Relaxed point defects in TeGa2Ge2As (R3m)

Each is one defect in a periodic cell, named by the atoms that it adds and removes. Nearby atoms may have rearranged, and its site needn't be the most stable one. Unless it was free, the lattice is the bulk crystal's, which may come from another functional.

One Ge vacancy (As14Ga28Ge27Te14), relaxed in r2SCAN+rVV10:
83
Lattice="8.0508 6.9722 0 -10.0636 3.4861 0 4.0254 4.6482 21.4472" pbc="T T T"
Te -1.856 3.432 0.019
Te -9.962 3.461 0.034
Te 0.136 6.851 0.003
Te 4.092 6.885 0.004
Te 2.62 3.144 0.875
Ga -3.993 2.29 1.177
Ga 6.119 5.685 1.198
Ga -1.992 5.816 1.188
Ga 0.18 9.258 1.186
Ga 0.15 2.288 1.33
Ga 2.115 5.706 1.328
Ga -6.257 5.927 3.514
Ge -2.041 5.804 3.622
Ge 6.011 5.825 3.643
Ge -0.052 9.307 3.634
Ge 3.994 9.316 3.621
Ge -0.082 2.319 3.74
Ge 1.986 5.897 3.743
Ge -4.157 4.722 4.253
Ge -8.122 4.651 4.442
Ge 3.988 4.697 4.448
Ge -2.047 8.125 4.436
Ge -0.031 4.672 4.465
Ge 5.962 8.138 4.473
Ge 1.971 8.213 4.479
Ge -4.102 4.687 6.76
Ge -0.04 4.666 6.918
Ge 3.993 4.669 6.897
Ge -2.054 8.148 6.9
Ge 5.988 8.147 6.927
Ge 1.978 8.174 6.938
Ge -0.042 11.623 6.891
Ge -2.096 3.528 7.673
Ge 1.978 3.495 7.711
Ge -4.066 6.974 7.702
Ge -0.037 6.995 7.724
Ge 3.981 6.985 7.74
Ge -2.054 10.471 7.724
Ge 1.986 10.505 7.72
Ga 5.985 10.485 10.142
Ga 1.98 3.496 10.164
Ga -4.062 6.975 10.159
Ga -0.035 6.993 10.183
Ga 3.988 6.987 10.193
Ga -2.051 10.47 10.177
Ga 1.986 10.487 10.173
As -6.073 5.829 11.029
As -2.048 5.826 11.02
As 1.975 5.819 11.021
As 6.005 5.812 11.016
As -0.028 9.319 11.019
As 3.99 9.314 11.021
As 8.005 9.318 10.997
Ga -2.04 5.821 13.443
Ga 1.984 5.818 13.443
Ga -4.05 9.296 13.438
Ga -0.025 9.309 13.443
Ga 4 9.309 13.441
Ga 8.023 9.309 13.422
Ga 1.984 12.792 13.449
As -0.027 4.655 14.271
As 4 4.657 14.277
As -2.035 8.142 14.282
As 1.989 8.142 14.27
As 6.016 8.139 14.254
As -0.031 11.632 14.277
As 4 11.63 14.277
Ga 4.013 4.643 16.682
Ga -2.029 8.137 16.692
Ga 1.993 8.139 16.675
Ga 6.032 8.131 16.654
Ga -0.025 11.624 16.687
Ga 4.003 11.621 16.681
Ga 8.044 11.626 16.676
Te -4.041 6.969 17.945
Te -0.012 6.973 17.942
Te 4.02 6.979 17.917
Te -2.039 10.463 17.948
Te 1.992 10.458 17.938
Te 6.026 10.45 17.917
Te 10.049 10.463 17.943
Te -1.905 8.16 21.429
Te 0.051 11.551 21.396
